Relaxed structures from a DFT study of cyclo[CCHCHCHCH] adsorbed on Al-terminated Al3Ta(110)

They can include metastable forms and reference structures, such as a clean host or a free molecule. Learned potentials proposed many of the starting structures, and made any amorphous part.

A slab (Al66C5H4Ta18), relaxed in rev-vdW-DF2 with the first 48 atoms held:
93
Lattice="10.8783 0 0 -2.7196 12.8247 0 0 0 25" pbc="T T F"
Al 1.36 2.138 6
Al 4.079 2.138 6
Al 6.799 2.138 6
Al 9.518 2.138 6
Al -1.36 6.412 6
Al 1.36 6.412 6
Al 4.079 6.412 6
Al 6.799 6.412 6
Al -1.36 10.687 6
Al 1.36 10.687 6
Al 4.079 10.687 6
Al 6.799 10.687 6
Al 0 0 7.36
Ta 2.72 0 7.36
Al 5.439 0 7.36
Ta 8.159 0 7.36
Ta 0 4.275 7.36
Al 2.72 4.275 7.36
Ta 5.439 4.275 7.36
Al 8.159 4.275 7.36
Al 0 8.55 7.36
Ta 2.72 8.55 7.36
Al 5.439 8.55 7.36
Ta 8.159 8.55 7.36
Al 1.36 2.138 8.72
Al 4.079 2.138 8.72
Al 6.799 2.138 8.72
Al 9.518 2.138 8.72
Al -1.36 6.412 8.72
Al 1.36 6.412 8.72
Al 4.079 6.412 8.72
Al 6.799 6.412 8.72
Al -1.36 10.687 8.72
Al 1.36 10.687 8.72
Al 4.079 10.687 8.72
Al 6.799 10.687 8.72
Ta 0 0 10.079
Al 2.72 0 10.079
Ta 5.439 0 10.079
Al 8.159 0 10.079
Al 0 4.275 10.079
Ta 2.72 4.275 10.079
Al 5.439 4.275 10.079
Ta 8.159 4.275 10.079
Ta 0 8.55 10.079
Al 2.72 8.55 10.079
Ta 5.439 8.55 10.079
Al 8.159 8.55 10.079
Al 1.36 2.14 11.414
Al 4.082 2.14 11.412
Al 6.797 2.14 11.411
Al 9.517 2.139 11.415
Al 1.363 6.42 11.39
Al 4.082 6.397 11.439
Al 6.796 6.397 11.441
Al 9.516 6.419 11.389
Al -1.358 10.696 11.41
Al 1.359 10.693 11.409
Al 4.08 10.688 11.413
Al 6.799 10.691 11.412
Ta 2.721 0.003 12.784
Ta -0.001 4.282 12.782
Ta 2.711 8.554 12.777
Ta 8.169 8.556 12.778
Ta 5.439 12.823 12.787
Ta 5.439 4.268 12.895
Al 0 0.002 13.009
Al 2.709 4.29 12.964
Al 8.169 4.289 12.961
Al 5.439 8.532 13.016
Al 0.001 8.582 12.977
Al 2.72 12.811 12.996
Al 4.063 2.11 14.048
Al 6.813 2.111 14.047
Al -1.323 6.443 14.002
Al 1.325 6.443 14.003
Al -1.361 10.688 14.048
Al 1.361 10.688 14.05
Al 1.357 2.143 14.056
Al 9.524 2.142 14.055
Al 4.008 6.489 14.126
Al 6.872 6.492 14.125
Al 4.084 10.684 14.053
Al 6.798 10.684 14.052
C 5.44 4.995 15.107
H 3.31 4.922 15.812
H 7.571 4.919 15.808
C 4.297 5.379 15.944
C 6.585 5.379 15.941
C 4.753 5.89 17.203
C 6.131 5.89 17.201
H 4.107 6.197 18.024
H 6.779 6.196 18.021

A slab (Al66C5H4Ta18), relaxed in rev-vdW-DF2 with the first 48 atoms held:
93
Lattice="10.8783 0 0 -2.7196 12.8247 0 0 0 25" pbc="T T F"
Al 1.36 2.138 6
Al 4.079 2.138 6
Al 6.799 2.138 6
Al 9.518 2.138 6
Al -1.36 6.412 6
Al 1.36 6.412 6
Al 4.079 6.412 6
Al 6.799 6.412 6
Al -1.36 10.687 6
Al 1.36 10.687 6
Al 4.079 10.687 6
Al 6.799 10.687 6
Al 0 0 7.36
Ta 2.72 0 7.36
Al 5.439 0 7.36
Ta 8.159 0 7.36
Ta 0 4.275 7.36
Al 2.72 4.275 7.36
Ta 5.439 4.275 7.36
Al 8.159 4.275 7.36
Al 0 8.55 7.36
Ta 2.72 8.55 7.36
Al 5.439 8.55 7.36
Ta 8.159 8.55 7.36
Al 1.36 2.138 8.72
Al 4.079 2.138 8.72
Al 6.799 2.138 8.72
Al 9.518 2.138 8.72
Al -1.36 6.412 8.72
Al 1.36 6.412 8.72
Al 4.079 6.412 8.72
Al 6.799 6.412 8.72
Al -1.36 10.687 8.72
Al 1.36 10.687 8.72
Al 4.079 10.687 8.72
Al 6.799 10.687 8.72
Ta 0 0 10.079
Al 2.72 0 10.079
Ta 5.439 0 10.079
Al 8.159 0 10.079
Al 0 4.275 10.079
Ta 2.72 4.275 10.079
Al 5.439 4.275 10.079
Ta 8.159 4.275 10.079
Ta 0 8.55 10.079
Al 2.72 8.55 10.079
Ta 5.439 8.55 10.079
Al 8.159 8.55 10.079
Al 6.796 2.141 11.413
Al 9.524 2.139 11.409
Al 1.358 6.409 11.409
Al 4.08 6.408 11.402
Al 6.8 6.414 11.412
Al 9.516 6.414 11.412
Al -1.36 10.691 11.409
Al 1.361 10.689 11.413
Al 4.079 10.684 11.413
Al 6.8 10.687 11.41
Al 1.369 2.137 11.46
Al 4.07 2.143 11.477
Ta 0.002 12.802 12.733
Ta -0.009 4.266 12.776
Ta 5.449 4.279 12.774
Ta 2.723 8.526 12.804
Ta 8.157 8.553 12.793
Ta 5.439 12.816 12.789
Al 2.719 4.253 12.947
Al 0.014 0.027 12.994
Al 5.426 0.021 13.032
Al 8.158 4.276 12.995
Al 0 8.541 13.004
Al 5.442 8.55 12.991
Al 4.09 6.395 14.037
Al 6.807 6.404 14.048
Al -1.344 10.698 14.04
Al 4.07 10.686 14.05
Al 6.803 10.692 14.049
Al 6.811 2.155 14.054
Al 9.494 2.165 14.052
Al 1.345 6.376 14.057
Al 9.519 6.396 14.051
Al 1.351 10.692 14.05
Al 1.33 2.15 14.231
Al 4.11 2.132 14.249
C 2.859 2.515 15.745
H 1.803 0.548 16.179
C 1.811 1.634 16.295
H 3.275 4.651 16.253
C 2.684 3.752 16.437
C 1.1 2.353 17.289
C 1.641 3.646 17.371
H 0.29 1.953 17.899
H 1.296 4.44 18.033

A slab (Al66C5H4Ta18), relaxed in rev-vdW-DF2 with the first 48 atoms held:
93
Lattice="10.8783 0 0 -2.7196 12.8247 0 0 0 25" pbc="T T F"
Al 1.36 2.138 6
Al 4.079 2.138 6
Al 6.799 2.138 6
Al 9.518 2.138 6
Al -1.36 6.412 6
Al 1.36 6.412 6
Al 4.079 6.412 6
Al 6.799 6.412 6
Al -1.36 10.687 6
Al 1.36 10.687 6
Al 4.079 10.687 6
Al 6.799 10.687 6
Al 0 0 7.36
Ta 2.72 0 7.36
Al 5.439 0 7.36
Ta 8.159 0 7.36
Ta 0 4.275 7.36
Al 2.72 4.275 7.36
Ta 5.439 4.275 7.36
Al 8.159 4.275 7.36
Al 0 8.55 7.36
Ta 2.72 8.55 7.36
Al 5.439 8.55 7.36
Ta 8.159 8.55 7.36
Al 1.36 2.138 8.72
Al 4.079 2.138 8.72
Al 6.799 2.138 8.72
Al 9.518 2.138 8.72
Al -1.36 6.412 8.72
Al 1.36 6.412 8.72
Al 4.079 6.412 8.72
Al 6.799 6.412 8.72
Al -1.36 10.687 8.72
Al 1.36 10.687 8.72
Al 4.079 10.687 8.72
Al 6.799 10.687 8.72
Ta 0 0 10.079
Al 2.72 0 10.079
Ta 5.439 0 10.079
Al 8.159 0 10.079
Al 0 4.275 10.079
Ta 2.72 4.275 10.079
Al 5.439 4.275 10.079
Ta 8.159 4.275 10.079
Ta 0 8.55 10.079
Al 2.72 8.55 10.079
Ta 5.439 8.55 10.079
Al 8.159 8.55 10.079
Al 1.359 2.136 11.41
Al 4.078 2.143 11.412
Al 6.799 2.14 11.411
Al 9.517 2.135 11.413
Al 1.363 6.416 11.413
Al 9.513 6.415 11.408
Al -1.357 10.688 11.412
Al 1.359 10.69 11.411
Al 4.079 10.684 11.402
Al 6.801 10.682 11.409
Al 4.09 6.417 11.475
Al 6.791 6.413 11.462
Ta 5.44 4.254 12.734
Ta 2.715 0.001 12.791
Ta -0.004 4.266 12.79
Ta 8.169 8.544 12.775
Ta 2.711 8.553 12.773
Ta 5.443 12.803 12.805
Al 5.439 8.527 12.948
Al 5.435 0.002 12.996
Al 2.732 4.302 13.025
Al 8.145 4.297 13.002
Al 0.003 8.551 12.995
Al -2.718 12.816 12.999
Al 1.363 2.141 14.044
Al 6.79 2.144 14.046
Al 4.093 2.15 14.047
Al 1.356 10.677 14.047
Al 4.066 10.669 14.035
Al 9.509 2.135 14.051
Al -1.337 6.44 14.051
Al 1.345 6.431 14.054
Al -1.355 10.673 14.05
Al 6.811 10.653 14.058
Al 4.051 6.409 14.248
Al 6.83 6.424 14.232
C 5.297 6.8 15.746
H 6.369 4.844 16.195
H 4.86 8.933 16.242
C 6.354 5.931 16.3
C 5.462 8.043 16.43
C 7.059 6.663 17.289
C 6.506 7.952 17.363
H 7.873 6.275 17.9
H 6.844 8.753 18.02

A slab (Al66C5H4Ta18), relaxed in rev-vdW-DF2 with the first 48 atoms held:
93
Lattice="10.8783 0 0 -2.7196 12.8247 0 0 0 25" pbc="T T F"
Al 1.36 2.138 6
Al 4.079 2.138 6
Al 6.799 2.138 6
Al 9.518 2.138 6
Al -1.36 6.412 6
Al 1.36 6.412 6
Al 4.079 6.412 6
Al 6.799 6.412 6
Al -1.36 10.687 6
Al 1.36 10.687 6
Al 4.079 10.687 6
Al 6.799 10.687 6
Al 0 0 7.36
Ta 2.72 0 7.36
Al 5.439 0 7.36
Ta 8.159 0 7.36
Ta 0 4.275 7.36
Al 2.72 4.275 7.36
Ta 5.439 4.275 7.36
Al 8.159 4.275 7.36
Al 0 8.55 7.36
Ta 2.72 8.55 7.36
Al 5.439 8.55 7.36
Ta 8.159 8.55 7.36
Al 1.36 2.138 8.72
Al 4.079 2.138 8.72
Al 6.799 2.138 8.72
Al 9.518 2.138 8.72
Al -1.36 6.412 8.72
Al 1.36 6.412 8.72
Al 4.079 6.412 8.72
Al 6.799 6.412 8.72
Al -1.36 10.687 8.72
Al 1.36 10.687 8.72
Al 4.079 10.687 8.72
Al 6.799 10.687 8.72
Ta 0 0 10.079
Al 2.72 0 10.079
Ta 5.439 0 10.079
Al 8.159 0 10.079
Al 0 4.275 10.079
Ta 2.72 4.275 10.079
Al 5.439 4.275 10.079
Ta 8.159 4.275 10.079
Ta 0 8.55 10.079
Al 2.72 8.55 10.079
Ta 5.439 8.55 10.079
Al 8.159 8.55 10.079
Al 1.36 2.138 11.412
Al 4.081 2.137 11.413
Al 6.803 2.13 11.399
Al 9.518 2.13 11.414
Al -1.358 6.41 11.408
Al 1.359 6.406 11.408
Al 4.078 6.409 11.408
Al 6.8 6.413 11.407
Al -1.366 10.684 11.402
Al 1.363 10.682 11.406
Al 6.788 10.691 11.445
Al 4.088 10.696 11.467
Ta 2.722 0.01 12.775
Ta 8.165 0.019 12.809
Ta 0.001 4.274 12.789
Ta 5.441 4.287 12.79
Ta 2.711 8.536 12.772
Ta 8.168 8.549 12.76
Al 5.442 8.567 12.948
Al 2.721 4.274 13.003
Al 8.163 4.294 13.001
Al 0.001 8.535 12.98
Al -2.715 12.811 13.039
Al 2.722 12.797 13.018
Al 4.081 2.135 14.049
Al 6.792 2.17 14.015
Al 9.525 2.153 14.048
Al 1.36 6.415 14.043
Al 4.078 6.423 14.049
Al 6.807 6.427 14.045
Al 9.515 6.422 14.045
Al -1.319 10.671 14.026
Al 1.321 10.677 14.038
Al 1.365 2.136 14.051
Al 3.944 10.595 14.179
Al 6.911 10.648 14.156
C 5.191 11.151 15.596
H 7.249 0.415 16.045
H 6.384 9.317 16.184
C 6.317 10.408 16.176
C 5.256 12.448 16.212
C 6.971 11.255 17.115
C 6.321 12.495 17.129
H 7.807 10.961 17.749
H 9.31 0.522 17.752

A slab (Al66C5H4Ta18), relaxed in rev-vdW-DF2 with the first 48 atoms held:
93
Lattice="10.8783 0 0 -2.7196 12.8247 0 0 0 25" pbc="T T F"
Al 1.36 2.138 6
Al 4.079 2.138 6
Al 6.799 2.138 6
Al 9.518 2.138 6
Al -1.36 6.412 6
Al 1.36 6.412 6
Al 4.079 6.412 6
Al 6.799 6.412 6
Al -1.36 10.687 6
Al 1.36 10.687 6
Al 4.079 10.687 6
Al 6.799 10.687 6
Al 0 0 7.36
Ta 2.72 0 7.36
Al 5.439 0 7.36
Ta 8.159 0 7.36
Ta 0 4.275 7.36
Al 2.72 4.275 7.36
Ta 5.439 4.275 7.36
Al 8.159 4.275 7.36
Al 0 8.55 7.36
Ta 2.72 8.55 7.36
Al 5.439 8.55 7.36
Ta 8.159 8.55 7.36
Al 1.36 2.138 8.72
Al 4.079 2.138 8.72
Al 6.799 2.138 8.72
Al 9.518 2.138 8.72
Al -1.36 6.412 8.72
Al 1.36 6.412 8.72
Al 4.079 6.412 8.72
Al 6.799 6.412 8.72
Al -1.36 10.687 8.72
Al 1.36 10.687 8.72
Al 4.079 10.687 8.72
Al 6.799 10.687 8.72
Ta 0 0 10.079
Al 2.72 0 10.079
Ta 5.439 0 10.079
Al 8.159 0 10.079
Al 0 4.275 10.079
Ta 2.72 4.275 10.079
Al 5.439 4.275 10.079
Ta 8.159 4.275 10.079
Ta 0 8.55 10.079
Al 2.72 8.55 10.079
Ta 5.439 8.55 10.079
Al 8.159 8.55 10.079
Al 1.359 2.125 11.402
Al 9.516 2.133 11.404
Al 6.796 2.151 11.364
Al -1.358 6.426 11.407
Al 1.367 6.412 11.4
Al 4.09 6.402 11.393
Al -1.365 10.69 11.419
Al 1.355 10.693 11.418
Al 4.075 10.685 11.417
Al 6.795 10.682 11.416
Al 4.082 2.141 11.465
Al 6.795 6.405 11.464
Ta 2.697 0.007 12.803
Ta 8.141 0.003 12.796
Ta 0.006 4.272 12.755
Ta 5.459 4.275 12.819
Ta 2.72 8.529 12.796
Ta 8.156 8.549 12.798
Al 2.703 4.224 12.942
Al 8.199 4.33 12.904
Al 5.438 8.505 13.038
Al -0.003 8.56 12.999
Al 8.136 12.817 13.006
Al 5.409 0.044 13.08
Al 6.829 2.18 13.934
Al 1.297 2.125 14.03
Al 9.511 2.156 14.031
Al 3.993 6.342 14.023
Al -1.33 6.408 14.048
Al 1.325 6.401 14.021
Al -1.37 10.689 14.051
Al 1.359 10.685 14.058
Al 4.063 10.681 14.055
Al 6.782 10.682 14.056
Al 3.973 2.169 14.231
Al 6.896 6.427 14.189
C 5.617 5.23 15.147
C 5.809 3.737 15.226
H 6.811 3.471 15.649
C 4.649 3.15 16.013
C 4.439 5.477 16.035
C 3.903 4.285 16.496
H 4.2 6.449 16.48
H 4.856 2.348 16.733
H 3.047 4.214 17.169
